Relaxed structures from a DFT study of C at the Σ11 (113)[1-10] symmetric tilt grain boundary in bcc Mo

They can include metastable forms and reference structures, such as a clean host or a free molecule. Learned potentials proposed many of the starting structures, and made any amorphous part.

A periodic cell (CMo168), relaxed in r2SCAN with the first 24 atoms held:
169
Lattice="6.6838 7.3892 0 -6.6838 7.3892 0 0 0 27.1508" pbc="T T T"
Mo -1.114 4.393 0.204
Mo 3.342 4.393 0.204
Mo -5.57 7.175 0.159
Mo -1.114 7.175 0.159
Mo 3.342 7.175 0.159
Mo 1.114 11.782 0.204
Mo -1.114 1.754 0.411
Mo -3.342 9.143 0.411
Mo 1.114 9.143 0.411
Mo -3.342 6.43 1.465
Mo 1.114 6.43 1.465
Mo 5.57 6.43 1.465
Mo -3.342 3.718 1.669
Mo 1.114 3.717 1.669
Mo -1.114 11.107 1.669
Mo -5.57 8.432 25.178
Mo -1.114 8.432 25.178
Mo 3.342 8.432 25.178
Mo 1.114 3.627 25.896
Mo -1.114 11.016 25.896
Mo 3.342 11.016 25.896
Mo -3.342 6.364 26.037
Mo 1.114 6.364 26.037
Mo 5.57 6.364 26.037
Mo -5.569 8.525 2.282
Mo -1.117 8.53 2.276
Mo 3.345 8.53 2.276
Mo -1.116 5.73 2.745
Mo 3.342 5.73 2.744
Mo 1.114 13.119 2.747
Mo -1.114 3.088 3.084
Mo -3.343 10.478 3.084
Mo 1.112 10.482 3.084
Mo 1.114 7.823 3.633
Mo -3.343 7.812 3.651
Mo 5.572 7.811 3.651
Mo -3.343 5.068 4.143
Mo 1.114 5.066 4.136
Mo -1.114 12.457 4.143
Mo 1.115 2.426 4.564
Mo -1.114 9.82 4.566
Mo 3.345 9.82 4.566
Mo -5.57 7.114 5.072
Mo -1.115 7.121 5.058
Mo 3.345 7.121 5.058
Mo -1.116 4.432 5.537
Mo 3.345 4.433 5.537
Mo 1.115 11.824 5.544
Mo -1.113 1.764 5.993
Mo -3.342 9.153 5.993
Mo 1.114 9.165 5.979
Mo 1.116 6.495 6.42
Mo -3.347 6.464 6.478
Mo 5.578 6.464 6.478
Mo 1.115 3.752 6.937
Mo -3.345 3.77 6.966
Mo -1.109 11.159 6.966
Mo -5.568 8.477 7.439
Mo -1.119 8.489 7.434
Mo 3.349 8.489 7.434
Mo -1.139 5.793 7.892
Mo 3.37 5.792 7.893
Mo 1.116 13.168 7.931
Mo -1.11 3.111 8.387
Mo -3.341 10.501 8.387
Mo 1.117 10.512 8.388
Mo -3.345 7.83 8.847
Mo 5.577 7.83 8.847
Mo 1.116 7.877 8.818
Mo 1.115 5.224 9.111
Mo -3.333 5.101 9.351
Mo -1.119 12.49 9.351
Mo 1.117 2.504 9.85
Mo -1.124 9.879 9.817
Mo 3.357 9.879 9.818
Mo -5.567 7.09 10.231
Mo -1.098 7.117 10.225
Mo 3.332 7.117 10.225
C 1.117 4.346 10.945
Mo -1.057 4.404 10.918
Mo 3.291 4.402 10.919
Mo 1.117 11.826 10.906
Mo -1.131 1.748 11.214
Mo -3.319 9.137 11.214
Mo 1.117 9.185 11.186
Mo -3.305 6.342 11.583
Mo 5.539 6.342 11.583
Mo 1.117 6.37 11.554
Mo -3.351 3.773 12.333
Mo -1.099 11.161 12.333
Mo -5.568 8.334 12.458
Mo -1.089 8.399 12.46
Mo 3.323 8.401 12.461
Mo 1.117 3.548 12.765
Mo -3.314 7.558 13.737
Mo 1.119 7.588 13.739
Mo 5.551 7.557 13.738
Mo -1.197 2.946 13.839
Mo -3.252 10.337 13.838
Mo 1.117 10.381 13.798
Mo -1.11 5.614 14.123
Mo 3.341 5.615 14.123
Mo 1.117 13.021 14.1
Mo -5.564 8.355 15.029
Mo -1.104 8.317 15.06
Mo 3.343 8.317 15.06
Mo -1.087 11.035 15.274
Mo 3.322 11.035 15.273
Mo 1.119 3.651 15.408
Mo -3.339 6.245 15.881
Mo 1.118 6.245 15.892
Mo 5.576 6.244 15.882
Mo 1.118 9.034 16.349
Mo -1.117 1.642 16.354
Mo -3.33 9.03 16.354
Mo -1.131 4.292 16.716
Mo 3.368 4.291 16.717
Mo 1.119 11.683 16.691
Mo -5.566 6.974 17.251
Mo -1.108 6.966 17.263
Mo 3.344 6.966 17.264
Mo -1.103 9.702 17.749
Mo 3.34 9.702 17.749
Mo 1.119 2.31 17.762
Mo -3.344 4.962 18.174
Mo 1.116 4.971 18.196
Mo -1.106 12.351 18.174
Mo -3.338 7.665 18.675
Mo 1.117 7.664 18.678
Mo 5.572 7.664 18.674
Mo 1.118 10.354 19.149
Mo -1.113 2.964 19.154
Mo -3.336 10.353 19.153
Mo -1.113 5.631 19.602
Mo 3.347 5.631 19.602
Mo 1.117 13.021 19.595
Mo -5.568 8.329 20.085
Mo -1.111 8.328 20.084
Mo 3.344 8.328 20.084
Mo 1.117 3.633 20.571
Mo -1.11 11.022 20.567
Mo 3.343 11.022 20.567
Mo -3.341 6.318 21.042
Mo 1.116 6.319 21.049
Mo 5.574 6.318 21.042
Mo -1.112 1.632 21.527
Mo -3.338 9.021 21.527
Mo 1.117 9.021 21.527
Mo -1.114 4.299 21.985
Mo 3.345 4.299 21.985
Mo 1.116 11.688 21.983
Mo -5.568 6.976 22.437
Mo -1.112 6.975 22.441
Mo 3.344 6.975 22.441
Mo 1.116 2.308 22.949
Mo -1.112 9.697 22.948
Mo 3.343 9.697 22.948
Mo -3.342 4.933 23.395
Mo 1.115 4.933 23.397
Mo -1.113 12.322 23.395
Mo -3.341 7.692 23.838
Mo 1.115 7.693 23.839
Mo 5.571 7.692 23.838
Mo -1.114 2.972 24.479
Mo -3.341 10.361 24.48
Mo 1.114 10.361 24.48
Mo -1.113 5.619 24.774
Mo 3.343 5.619 24.774
Mo 1.115 13.008 24.774

A periodic cell (CMo168), relaxed in r2SCAN with the first 24 atoms held:
169
Lattice="6.6838 7.3892 0 -6.6838 7.3892 0 0 0 27.1508" pbc="T T T"
Mo -1.114 4.393 0.204
Mo 3.342 4.393 0.204
Mo -5.57 7.175 0.159
Mo -1.114 7.175 0.159
Mo 3.342 7.175 0.159
Mo 1.114 11.782 0.204
Mo -1.114 1.754 0.411
Mo -3.342 9.143 0.411
Mo 1.114 9.143 0.411
Mo -3.342 6.43 1.465
Mo 1.114 6.43 1.465
Mo 5.57 6.43 1.465
Mo -3.342 3.718 1.669
Mo 1.114 3.717 1.669
Mo -1.114 11.107 1.669
Mo -5.57 8.432 25.178
Mo -1.114 8.432 25.178
Mo 3.342 8.432 25.178
Mo 1.114 3.627 25.896
Mo -1.114 11.016 25.896
Mo 3.342 11.016 25.896
Mo -3.342 6.364 26.037
Mo 1.114 6.364 26.037
Mo 5.57 6.364 26.037
Mo -5.574 8.508 2.287
Mo -1.119 8.508 2.287
Mo 3.337 8.508 2.287
Mo -1.118 5.706 2.748
Mo 3.337 5.706 2.749
Mo 1.11 13.095 2.749
Mo -1.12 3.059 3.083
Mo -3.348 10.449 3.084
Mo 1.107 10.448 3.083
Mo -3.349 7.773 3.66
Mo 1.107 7.774 3.659
Mo 5.563 7.773 3.659
Mo -3.351 5.025 4.142
Mo 1.106 5.025 4.141
Mo -1.122 12.414 4.143
Mo 1.106 2.383 4.567
Mo -1.122 9.773 4.568
Mo 3.332 9.773 4.566
Mo -5.579 7.063 5.069
Mo -1.124 7.062 5.069
Mo 3.333 7.062 5.069
Mo -1.127 4.374 5.538
Mo 3.331 4.373 5.541
Mo 1.103 11.762 5.542
Mo -1.127 1.701 5.997
Mo -3.353 9.091 5.998
Mo 1.101 9.09 5.997
Mo -3.354 6.392 6.481
Mo 1.101 6.391 6.479
Mo 5.559 6.39 6.48
Mo 1.101 3.7 6.957
Mo -1.126 11.087 6.962
Mo 3.325 11.088 6.96
Mo -5.585 8.396 7.438
Mo -1.129 8.396 7.439
Mo 3.325 8.394 7.435
Mo -1.132 5.696 7.921
Mo 3.328 5.695 7.924
Mo 1.098 13.086 7.922
Mo -1.131 3.024 8.37
Mo -3.356 10.413 8.381
Mo 1.096 10.411 8.382
Mo 1.094 7.72 8.85
Mo -3.358 7.722 8.852
Mo 5.551 7.722 8.85
Mo -3.365 5.016 9.349
Mo 1.094 5.014 9.344
Mo -1.132 12.405 9.355
Mo 1.096 2.367 9.771
Mo -1.129 9.758 9.784
Mo 3.315 9.752 9.774
Mo -5.588 7.015 10.263
Mo -1.139 7.017 10.262
Mo 3.321 7.012 10.259
Mo -1.153 4.337 10.816
Mo 3.338 4.337 10.841
Mo 1.092 11.725 10.836
Mo -1.148 1.688 11.155
Mo -3.358 9.088 11.182
Mo 1.087 9.063 11.182
Mo 1.086 6.263 11.629
Mo 5.559 6.29 11.646
Mo -3.369 6.287 11.652
Mo 1.085 3.661 12.189
Mo 3.283 11.067 12.241
Mo -1.113 11.084 12.267
Mo -5.597 8.361 12.463
Mo -1.134 8.381 12.475
Mo 3.306 8.352 12.462
Mo -1.232 5.663 13.37
Mo 3.364 5.663 13.423
Mo 1.101 13.039 13.56
Mo -1.23 3.003 13.678
Mo 1.102 10.389 13.729
Mo 1.111 7.536 13.79
Mo -3.366 7.641 13.774
Mo 5.551 7.652 13.764
Mo -3.36 10.397 13.766
Mo 0.877 4.228 14.834
Mo -5.561 8.517 15.037
Mo -1.057 8.357 15.057
Mo 3.336 8.412 15.055
Mo -3.368 3.762 15.18
Mo -1.085 11.13 15.192
C 2.135 2.91 15.632
Mo -3.355 6.318 15.885
Mo 5.583 6.341 15.889
Mo 1.144 6.431 15.998
Mo -1.13 1.797 16.305
Mo 1.135 9.153 16.341
Mo -3.156 9 16.384
Mo 3.336 4.395 16.595
Mo -1.131 4.451 16.616
Mo 1.119 11.785 16.62
Mo -5.558 7.075 17.223
Mo -1.089 7.06 17.311
Mo 3.387 7.086 17.281
Mo 1.142 2.489 17.622
Mo -1.068 9.825 17.734
Mo 3.359 9.829 17.715
Mo -1.09 12.455 18.15
Mo -3.336 5.057 18.159
Mo 1.129 5.08 18.196
Mo 5.6 7.781 18.649
Mo -3.335 7.749 18.696
Mo 1.141 7.786 18.715
Mo -1.098 3.061 19.122
Mo -3.319 10.433 19.115
Mo 1.136 10.449 19.14
Mo -1.104 5.71 19.598
Mo 3.37 5.713 19.574
Mo 1.124 13.104 19.567
Mo -5.561 8.42 20.05
Mo -1.095 8.413 20.089
Mo 3.368 8.417 20.078
Mo 1.131 3.696 20.533
Mo -3.331 3.704 20.553
Mo -1.1 11.097 20.552
Mo -3.336 6.386 21.036
Mo 1.132 6.385 21.041
Mo 5.586 6.39 21.024
Mo -1.098 1.695 21.511
Mo -3.332 9.085 21.522
Mo 1.128 9.088 21.537
Mo -1.101 4.352 21.969
Mo 3.353 4.351 21.961
Mo 1.124 11.747 21.97
Mo -5.562 7.025 22.422
Mo -1.105 7.023 22.434
Mo 3.355 7.025 22.426
Mo 1.125 2.347 22.933
Mo -1.107 9.741 22.948
Mo 3.355 9.739 22.943
Mo -3.335 4.97 23.386
Mo 1.122 4.966 23.381
Mo -1.109 12.361 23.384
Mo -3.338 7.725 23.838
Mo 1.12 7.725 23.842
Mo 5.578 7.724 23.835
Mo -1.109 2.996 24.471
Mo -3.339 10.387 24.473
Mo 1.118 10.389 24.478
Mo -1.109 5.637 24.768
Mo 3.347 5.637 24.765
Mo 1.117 13.028 24.768

A periodic cell (CMo168), relaxed in r2SCAN with the first 24 atoms held:
169
Lattice="6.6838 7.3892 0 -6.6838 7.3892 0 0 0 27.1508" pbc="T T T"
Mo -1.114 4.393 0.204
Mo 3.342 4.393 0.204
Mo -5.57 7.175 0.159
Mo -1.114 7.175 0.159
Mo 3.342 7.175 0.159
Mo 1.114 11.782 0.204
Mo -1.114 1.754 0.411
Mo -3.342 9.143 0.411
Mo 1.114 9.143 0.411
Mo -3.342 6.43 1.465
Mo 1.114 6.43 1.465
Mo 5.57 6.43 1.465
Mo -3.342 3.718 1.669
Mo 1.114 3.717 1.669
Mo -1.114 11.107 1.669
Mo -5.57 8.432 25.178
Mo -1.114 8.432 25.178
Mo 3.342 8.432 25.178
Mo 1.114 3.627 25.896
Mo -1.114 11.016 25.896
Mo 3.342 11.016 25.896
Mo -3.342 6.364 26.037
Mo 1.114 6.364 26.037
Mo 5.57 6.364 26.037
Mo -5.57 8.508 2.282
Mo -1.114 8.509 2.282
Mo 3.341 8.509 2.281
Mo -1.114 5.706 2.744
Mo 3.342 5.706 2.744
Mo 1.114 13.094 2.744
Mo -1.115 3.058 3.077
Mo -3.342 10.447 3.077
Mo 1.113 10.447 3.078
Mo -3.342 7.773 3.654
Mo 1.115 7.774 3.653
Mo 5.57 7.773 3.654
Mo -3.342 5.024 4.135
Mo 1.114 5.024 4.134
Mo -1.113 12.414 4.135
Mo 1.115 2.382 4.559
Mo -1.112 9.772 4.56
Mo 3.343 9.772 4.56
Mo -5.569 7.062 5.063
Mo -1.113 7.062 5.059
Mo 3.343 7.062 5.06
Mo -1.115 4.372 5.531
Mo 3.343 4.372 5.531
Mo 1.114 11.761 5.533
Mo -1.114 1.7 5.987
Mo -3.34 9.089 5.988
Mo 1.115 9.09 5.987
Mo -3.341 6.39 6.471
Mo 1.116 6.392 6.465
Mo 5.573 6.39 6.472
Mo -3.342 3.697 6.948
Mo 1.115 3.697 6.945
Mo -1.111 11.086 6.948
Mo -5.569 8.394 7.424
Mo -1.113 8.393 7.425
Mo 3.343 8.393 7.425
Mo -1.114 5.694 7.906
Mo 3.346 5.694 7.905
Mo 1.116 13.084 7.913
Mo -1.114 3.021 8.362
Mo -3.337 10.411 8.363
Mo 1.117 10.412 8.367
Mo -3.34 7.721 8.837
Mo 1.115 7.721 8.834
Mo 5.571 7.721 8.838
Mo -3.345 5.012 9.338
Mo 1.115 5.021 9.317
Mo -1.108 12.402 9.338
Mo 1.117 2.36 9.754
Mo -1.105 9.753 9.766
Mo 3.339 9.753 9.765
Mo -1.11 7.014 10.243
Mo 3.342 7.014 10.243
Mo -5.567 7.021 10.255
Mo -1.132 4.337 10.8
Mo 3.367 4.337 10.8
Mo 1.117 11.729 10.825
Mo -1.118 1.682 11.159
Mo -3.332 9.071 11.16
Mo 1.118 9.075 11.163
Mo -3.341 6.282 11.619
Mo 1.117 6.285 11.608
Mo 5.573 6.282 11.619
Mo 1.116 3.688 12.108
Mo -1.088 11.07 12.24
Mo 3.321 11.069 12.24
Mo -1.105 8.349 12.45
Mo 3.34 8.349 12.45
Mo -5.567 8.389 12.482
Mo -1.104 5.623 13.409
Mo 3.333 5.622 13.412
Mo 1.116 13.029 13.432
Mo -1.202 2.948 13.676
Mo -3.249 10.337 13.676
Mo 1.116 10.384 13.715
Mo -3.314 7.555 13.766
Mo 1.119 7.59 13.763
Mo 5.55 7.556 13.766
Mo 1.117 3.524 14.745
Mo -5.566 8.309 15.055
Mo -1.088 8.371 15.052
Mo 3.324 8.373 15.052
Mo -3.352 3.738 15.183
Mo -1.098 11.127 15.182
Mo -3.307 6.303 15.919
Mo 1.117 6.323 15.94
Mo 5.54 6.303 15.919
Mo -1.132 1.706 16.299
Mo -3.318 9.095 16.299
Mo 1.117 9.141 16.327
C 1.116 4.3 16.57
Mo -1.059 4.358 16.597
Mo 3.291 4.357 16.596
Mo 1.116 11.779 16.609
Mo -5.567 7.037 17.269
Mo -1.1 7.062 17.277
Mo 3.332 7.062 17.277
Mo 1.117 2.453 17.665
Mo -1.123 9.824 17.7
Mo 3.357 9.824 17.699
Mo -3.334 5.045 18.158
Mo -1.118 12.434 18.157
Mo 1.115 5.167 18.402
Mo -3.345 7.77 18.665
Mo 1.116 7.814 18.692
Mo 5.577 7.769 18.665
Mo -1.11 3.047 19.131
Mo -3.341 10.437 19.131
Mo 1.116 10.448 19.128
Mo -1.141 5.723 19.612
Mo 3.372 5.723 19.612
Mo 1.115 13.1 19.574
Mo -5.569 8.406 20.068
Mo -1.118 8.417 20.074
Mo 3.349 8.417 20.074
Mo -3.345 3.7 20.55
Mo 1.115 3.683 20.579
Mo -1.108 11.089 20.55
Mo -3.349 6.386 21.032
Mo 5.578 6.386 21.032
Mo 1.115 6.415 21.093
Mo -1.113 1.691 21.522
Mo -3.341 9.08 21.522
Mo 1.115 9.091 21.535
Mo -1.117 4.352 21.978
Mo 3.346 4.352 21.978
Mo 1.115 11.745 21.971
Mo -5.569 7.022 22.425
Mo -1.115 7.027 22.439
Mo 3.344 7.028 22.439
Mo 1.116 2.345 22.947
Mo -1.114 9.74 22.945
Mo 3.345 9.74 22.945
Mo -3.342 4.971 23.387
Mo 1.114 4.968 23.396
Mo -1.113 12.36 23.387
Mo -3.344 7.725 23.839
Mo 5.573 7.725 23.84
Mo 1.114 7.736 23.858
Mo -1.115 2.996 24.476
Mo -3.341 10.385 24.476
Mo 1.115 10.393 24.475
Mo -1.115 5.638 24.773
Mo 3.344 5.638 24.773
Mo 1.115 13.027 24.771

A periodic cell (CMo167), relaxed in r2SCAN with the first 24 atoms held:
168
Lattice="6.6838 7.3892 0 -6.6838 7.3892 0 0 0 27.1508" pbc="T T T"
Mo -1.114 4.393 0.204
Mo 3.342 4.393 0.204
Mo -5.57 7.175 0.159
Mo -1.114 7.175 0.159
Mo 3.342 7.175 0.159
Mo 1.114 11.782 0.204
Mo -1.114 1.754 0.411
Mo -3.342 9.143 0.411
Mo 1.114 9.143 0.411
Mo -3.342 6.43 1.465
Mo 1.114 6.43 1.465
Mo 5.57 6.43 1.465
Mo -3.342 3.718 1.669
Mo 1.114 3.717 1.669
Mo -1.114 11.107 1.669
Mo -5.57 8.432 25.178
Mo -1.114 8.432 25.178
Mo 3.342 8.432 25.178
Mo 1.114 3.627 25.896
Mo -1.114 11.016 25.896
Mo 3.342 11.016 25.896
Mo -3.342 6.364 26.037
Mo 1.114 6.364 26.037
Mo 5.57 6.364 26.037
Mo -5.568 8.52 2.296
Mo -1.114 8.519 2.297
Mo 3.343 8.521 2.295
Mo -1.115 5.723 2.763
Mo 3.342 5.722 2.762
Mo 1.115 13.112 2.762
Mo -1.114 3.082 3.101
Mo -3.342 10.469 3.102
Mo 1.114 10.471 3.101
Mo -3.341 7.797 3.675
Mo 1.115 7.799 3.668
Mo 5.573 7.799 3.669
Mo -3.34 5.059 4.167
Mo 1.113 5.056 4.162
Mo -1.111 12.446 4.162
Mo 1.117 2.416 4.589
Mo -1.112 9.807 4.588
Mo 3.345 9.809 4.582
Mo -5.566 7.102 5.096
Mo -1.112 7.101 5.098
Mo 3.345 7.102 5.089
Mo -1.114 4.419 5.574
Mo 3.344 4.415 5.567
Mo 1.119 11.809 5.572
Mo -1.111 1.752 6.022
Mo -3.339 9.133 6.034
Mo 1.117 9.14 6.022
Mo -3.338 6.446 6.523
Mo 1.114 6.445 6.504
Mo 5.578 6.446 6.505
Mo -3.338 3.762 6.997
Mo 1.117 3.753 6.993
Mo -1.109 11.143 6.993
Mo -5.565 8.458 7.476
Mo -1.11 8.459 7.472
Mo 3.348 8.469 7.46
Mo -1.118 5.761 7.977
Mo 3.349 5.759 7.95
Mo 1.127 13.148 7.971
Mo -1.114 3.1 8.418
Mo -3.335 10.479 8.421
Mo 1.124 10.49 8.418
Mo -3.337 7.788 8.924
Mo 1.116 7.804 8.869
Mo 5.584 7.804 8.872
Mo -3.338 5.107 9.44
Mo 1.115 5.086 9.372
Mo -1.103 12.476 9.38
Mo 1.115 2.461 9.841
Mo -1.101 9.845 9.832
Mo 3.349 9.863 9.822
Mo -5.55 7.094 10.3
Mo -1.122 7.093 10.301
Mo 3.35 7.101 10.255
Mo -1.129 4.449 10.935
Mo 3.347 4.43 10.89
Mo 1.152 11.838 10.934
Mo -1.112 1.786 11.196
Mo -3.323 9.159 11.229
Mo 1.114 9.165 11.2
Mo 1.129 6.347 11.609
Mo 5.567 6.36 11.633
Mo -3.353 6.457 12.116
Mo -3.338 3.778 12.349
Mo 1.12 3.782 12.324
Mo -1.127 11.137 12.302
Mo -5.504 8.409 12.49
Mo -1.118 8.391 12.482
Mo 3.346 8.418 12.458
Mo 1.145 7.608 13.734
Mo 5.551 7.667 13.747
Mo -1.085 2.993 13.775
C -4.396 7.106 13.76
Mo 1.099 10.321 13.757
Mo -3.344 10.411 13.768
Mo 0.855 12.956 13.774
Mo 3.375 5.599 13.955
Mo -1.127 5.671 13.977
Mo -1.127 8.343 14.996
Mo -5.514 8.356 15.042
Mo 3.34 8.38 15.046
Mo 1.122 3.687 15.235
Mo -1.117 11.07 15.23
Mo 3.325 11.088 15.199
Mo -3.362 6.359 15.396
Mo 1.123 6.268 15.859
Mo 5.568 6.292 15.857
Mo -1.124 1.704 16.33
Mo -3.32 9.076 16.285
Mo 1.104 9.077 16.316
Mo -1.143 4.358 16.613
Mo 1.14 11.752 16.604
Mo 3.348 4.338 16.657
Mo -5.56 7.01 17.221
Mo -1.131 7.003 17.177
Mo 3.341 7.01 17.231
Mo 1.108 2.365 17.698
Mo -1.104 9.75 17.689
Mo 3.339 9.768 17.71
Mo -3.346 5.016 18.089
Mo 1.107 5 18.139
Mo -1.112 12.387 18.136
Mo -3.34 7.691 18.587
Mo 1.107 7.705 18.635
Mo 5.573 7.709 18.644
Mo -1.121 3.007 19.111
Mo -3.341 10.384 19.099
Mo 1.115 10.394 19.104
Mo -1.122 5.669 19.536
Mo 1.118 13.056 19.548
Mo 3.342 5.665 19.561
Mo -5.571 8.363 20.045
Mo -1.115 8.359 20.036
Mo 3.339 8.368 20.052
Mo 1.113 3.662 20.529
Mo -1.115 11.049 20.528
Mo 3.339 11.059 20.529
Mo -3.343 6.345 20.995
Mo 1.109 6.345 21.01
Mo 5.571 6.346 21.011
Mo -1.114 1.658 21.495
Mo -3.341 9.038 21.483
Mo 1.112 9.045 21.494
Mo 1.114 11.711 21.949
Mo -1.119 4.323 21.95
Mo 3.34 4.319 21.953
Mo -5.57 6.996 22.41
Mo -1.115 6.996 22.407
Mo 3.342 6.997 22.416
Mo 1.113 2.322 22.929
Mo -1.115 9.71 22.926
Mo 3.341 9.713 22.933
Mo 1.111 4.949 23.371
Mo -3.343 4.951 23.368
Mo -1.114 12.337 23.373
Mo -3.343 7.7 23.818
Mo 1.112 7.702 23.825
Mo 5.57 7.703 23.825
Mo -1.116 2.983 24.459
Mo -3.343 10.37 24.46
Mo 1.113 10.371 24.459
Mo -1.114 5.627 24.757
Mo 3.342 5.626 24.758
Mo 1.114 13.015 24.758

A slab (CMo167), relaxed in r2SCAN with the first 24 atoms held:
168
Lattice="6.6838 7.3892 0 -6.6838 7.3892 0 0 0 38.97" pbc="T T F"
Mo -5.569 8.437 18.043
Mo -1.113 8.437 18.043
Mo 3.343 8.437 18.043
Mo 1.115 3.625 18.766
Mo -1.113 11.015 18.766
Mo 3.343 11.015 18.766
Mo -3.341 6.361 18.899
Mo 1.115 6.361 18.899
Mo 5.571 6.361 18.899
Mo -1.113 4.411 20.211
Mo 3.343 4.411 20.211
Mo -5.569 7.198 20.186
Mo -1.113 7.197 20.186
Mo 3.343 7.198 20.186
Mo 1.115 11.8 20.211
Mo -1.113 1.77 20.384
Mo -3.341 9.159 20.384
Mo 1.115 9.159 20.384
Mo -3.341 6.44 21.475
Mo 1.115 6.44 21.475
Mo 5.571 6.44 21.475
Mo -3.341 3.725 21.682
Mo 1.115 3.724 21.682
Mo -1.113 11.114 21.682
Mo -3.343 7.729 6.512
Mo 1.113 7.729 6.512
Mo 5.569 7.729 6.512
Mo -1.115 2.902 6.932
Mo -3.343 10.292 6.932
Mo 1.113 10.292 6.932
Mo -1.114 5.602 7.365
Mo 3.342 5.602 7.365
Mo 1.114 12.991 7.365
Mo -5.57 8.328 7.699
Mo -1.114 8.328 7.699
Mo 3.342 8.328 7.699
Mo 1.115 3.622 8.156
Mo -1.113 11.011 8.156
Mo 3.343 11.011 8.156
Mo -3.341 6.351 8.604
Mo 1.115 6.351 8.604
Mo 5.571 6.351 8.604
Mo -1.112 1.692 9.156
Mo -3.34 9.082 9.156
Mo 1.116 9.082 9.156
Mo -1.112 4.373 9.604
Mo 3.344 4.373 9.604
Mo 1.116 11.763 9.604
Mo -5.568 7.044 10.102
Mo -1.112 7.045 10.102
Mo 3.343 7.044 10.102
Mo 1.116 2.325 10.552
Mo -1.112 9.715 10.552
Mo 3.343 9.715 10.552
Mo -3.341 5 11.034
Mo 1.115 5 11.034
Mo -1.113 12.389 11.034
Mo -3.341 7.68 11.514
Mo 1.115 7.68 11.514
Mo 5.57 7.68 11.514
Mo -1.113 2.985 12.007
Mo -3.341 10.375 12.007
Mo 1.115 10.375 12.007
Mo -1.113 5.664 12.464
Mo 3.343 5.664 12.464
Mo 1.115 13.053 12.464
Mo -5.568 8.36 12.944
Mo -1.113 8.36 12.944
Mo 3.343 8.36 12.944
Mo 1.115 3.65 13.4
Mo -1.113 11.04 13.4
Mo 3.343 11.04 13.4
Mo -3.341 6.344 13.88
Mo 1.115 6.344 13.879
Mo 5.571 6.344 13.88
Mo -1.113 1.652 14.368
Mo -3.341 9.041 14.368
Mo 1.115 9.041 14.368
Mo -1.113 4.322 14.841
Mo 3.343 4.322 14.841
Mo 1.115 11.711 14.841
Mo -5.569 6.999 15.293
Mo -1.113 6.999 15.293
Mo 3.343 6.999 15.293
Mo 1.115 2.323 15.811
Mo -1.113 9.713 15.811
Mo 3.343 9.713 15.811
Mo -3.342 4.943 16.243
Mo 1.114 4.943 16.243
Mo -1.114 12.332 16.244
Mo -3.341 7.697 16.695
Mo 1.115 7.697 16.695
Mo 5.57 7.697 16.695
Mo -1.114 2.979 17.333
Mo -3.342 10.368 17.333
Mo 1.114 10.368 17.333
Mo -1.113 5.626 17.643
Mo 3.343 5.626 17.642
Mo 1.115 13.016 17.643
Mo -5.568 8.526 22.314
Mo -1.112 8.528 22.31
Mo 3.344 8.527 22.311
Mo -1.115 5.728 22.772
Mo 3.344 5.727 22.772
Mo 1.114 13.118 22.775
Mo -1.113 3.088 23.093
Mo -3.341 10.478 23.094
Mo 1.115 10.478 23.096
Mo -3.34 7.812 23.677
Mo 1.116 7.814 23.675
Mo 5.571 7.811 23.677
Mo -3.342 5.07 24.161
Mo 1.115 5.072 24.152
Mo -1.111 12.459 24.162
Mo 1.116 2.426 24.594
Mo -1.112 9.817 24.593
Mo 3.345 9.817 24.593
Mo -5.567 7.11 25.106
Mo -1.112 7.115 25.099
Mo 3.345 7.114 25.099
Mo -1.114 4.422 25.569
Mo 3.344 4.422 25.569
Mo 1.115 11.808 25.573
Mo -1.115 1.756 26.016
Mo -3.337 9.145 26.016
Mo 1.117 9.148 26.012
Mo -3.343 6.446 26.501
Mo 5.575 6.446 26.501
Mo 1.116 6.457 26.486
Mo -3.346 3.767 26.975
Mo 1.116 3.777 26.956
Mo -1.106 11.156 26.974
Mo -5.568 8.444 27.46
Mo -1.112 8.46 27.461
Mo 3.344 8.461 27.461
Mo -1.116 5.786 27.939
Mo 3.349 5.784 27.939
Mo 1.117 13.178 27.97
Mo -1.127 3.106 28.401
Mo -3.324 10.495 28.401
Mo 1.116 10.503 28.418
Mo -3.348 7.833 28.894
Mo 1.116 7.842 28.868
Mo 5.583 7.833 28.894
Mo -3.344 5.155 29.385
Mo 1.116 5.175 29.351
Mo -1.107 12.544 29.386
Mo 1.116 2.505 29.705
Mo -1.117 9.853 29.82
Mo 3.35 9.853 29.819
Mo -1.105 7.137 30.363
Mo 3.337 7.137 30.363
Mo -5.568 7.157 30.46
Mo -1.096 4.39 30.797
Mo 3.328 4.389 30.799
Mo 1.116 11.784 30.842
Mo -1.03 1.687 31.273
Mo -3.422 9.077 31.273
Mo 1.116 9.132 31.282
Mo -3.261 6.32 31.598
Mo 5.493 6.318 31.598
Mo 1.117 6.393 31.584
C 1.116 1.54 31.698
Mo 1.115 3.612 31.986
Mo -1.147 11.027 32.056
Mo 3.377 11.027 32.055
Mo -1.132 8.52 32.462
Mo 3.364 8.521 32.461
